Relaxed surfaces of Cu3As4Mn4 (P-42m)

Miller indices refer to the conventional cell with roughly a = 5.2 Å, c = 6.3 Å. A slab's termination, or an adsorbate's site, needn't be the most stable one. Unless it was free, the lattice is the bulk crystal's, which may come from another functional.

A (100) slab (8 As, 6 Cu and 8 Mn atoms), relaxed in RPBE with the first 11 atoms held:
22
Lattice="5.2265 0 0 0 6.4444 0 0 0 23.4955" pbc="T T F"
Mn 1.362 2.264 9.767
Mn 3.864 4.181 9.767
As 3.989 1.698 9.892
As 1.237 4.746 9.892
Cu 2.613 0 11.129
As 1.237 1.698 12.366
As 3.989 4.746 12.366
Mn 3.864 2.264 12.492
Mn 1.362 4.181 12.492
Cu 0 0 13.742
Cu 2.613 0 13.742
As 1.318 1.683 7.112
As 3.908 4.761 7.112
Mn 3.906 2.306 7.397
Mn 1.321 4.138 7.397
Cu 0 0 8.401
Cu 2.613 0 8.435
Mn 1.413 2.294 14.917
Mn 3.813 4.151 14.917
As 4.028 1.681 15.317
As 1.198 4.763 15.317
Cu 2.613 0 16.184

A (100) slab (8 As, 6 Cu and 8 Mn atoms), relaxed in RPBE with the first 12 atoms held:
22
Lattice="5.2265 0 0 0 6.4444 0 0 0 23.4955" pbc="T T F"
Cu 2.613 0 6.062
As 4.028 1.681 6.929
As 1.198 4.763 6.929
Mn 1.413 2.294 7.329
Mn 3.813 4.151 7.329
Cu 0 0 8.503
Cu 2.613 0 8.503
Mn 3.864 2.264 9.754
Mn 1.362 4.181 9.754
As 1.237 1.698 9.879
As 3.989 4.746 9.879
Cu 2.613 0 11.116
As 4.004 1.684 12.291
As 1.223 4.76 12.291
Mn 1.361 2.229 12.511
Mn 3.865 4.216 12.511
Cu 0 0 13.825
Cu 2.613 0 13.798
Mn 3.907 2.309 14.809
Mn 1.32 4.136 14.809
As 1.318 1.676 15.135
As 3.908 4.768 15.135

A (100) slab with H added as an adsorbate (8 As, 6 Cu, 1 H and 8 Mn atoms, net moment 0.5 μB), relaxed in RPBE with the first 15 atoms held:
23
Lattice="5.2265 0 0 0 6.4444 0 0 0 23.4955" pbc="T T F"
As 1.318 1.683 5.862
As 3.908 4.761 5.862
Mn 3.906 2.306 6.147
Mn 1.321 4.138 6.147
Cu 0 0 7.151
Cu 2.613 0 7.185
Mn 1.362 2.264 8.517
Mn 3.864 4.181 8.517
As 3.989 1.698 8.642
As 1.237 4.746 8.642
Cu 2.613 0 9.879
As 1.237 1.698 11.116
As 3.989 4.746 11.116
Mn 3.864 2.264 11.242
Mn 1.362 4.181 11.242
Cu 2.623 6.426 12.431
Cu 0.018 6.426 12.538
Mn 3.812 4.178 13.644
Mn 1.272 2.314 13.712
As 3.944 1.703 13.86
As 1.222 4.755 14.011
Cu 2.2 0.275 14.909
H 1.315 1.601 15.343

A (100) slab with CH3 added as an adsorbate (8 As, 1 C, 6 Cu, 3 H and 8 Mn atoms, net moment 0.2 μB), relaxed in RPBE with the first 15 atoms held:
26
Lattice="5.2265 0 0 0 6.4444 0 0 0 23.4955" pbc="T T F"
As 1.318 1.683 5.862
As 3.908 4.761 5.862
Mn 3.906 2.306 6.147
Mn 1.321 4.138 6.147
Cu 0 0 7.151
Cu 2.613 0 7.185
Mn 1.362 2.264 8.517
Mn 3.864 4.181 8.517
As 3.989 1.698 8.642
As 1.237 4.746 8.642
Cu 2.613 0 9.879
As 1.237 1.698 11.116
As 3.989 4.746 11.116
Mn 3.864 2.264 11.242
Mn 1.362 4.181 11.242
Cu 2.607 0.011 12.529
Cu 5.217 0.006 12.556
Mn 1.364 2.292 13.626
Mn 3.936 4.134 13.673
As 1.29 4.755 13.885
As 3.954 1.67 13.971
Cu 3.078 6.132 15.094
C 3.573 5.347 16.831
H 3.507 4.252 16.885
H 4.584 5.671 17.114
H 2.835 5.779 17.528

A (100) slab (8 As, 6 Cu and 8 Mn atoms), relaxed in RPBE with the first 15 atoms held:
22
Lattice="5.2265 0 0 0 6.4444 0 0 0 23.4955" pbc="T T F"
As 1.318 1.683 5.862
As 3.908 4.761 5.862
Mn 3.906 2.306 6.147
Mn 1.321 4.138 6.147
Cu 0 0 7.151
Cu 2.613 0 7.185
Mn 1.362 2.264 8.517
Mn 3.864 4.181 8.517
As 3.989 1.698 8.642
As 1.237 4.746 8.642
Cu 2.613 0 9.879
As 1.237 1.698 11.116
As 3.989 4.746 11.116
Mn 3.864 2.264 11.242
Mn 1.362 4.181 11.242
Cu 2.614 0.001 12.403
Cu 5.225 0.007 12.609
Mn 1.404 2.291 13.657
Mn 3.803 4.161 13.657
As 4.011 1.703 14.06
As 1.196 4.747 14.064
Cu 2.589 0.013 14.861
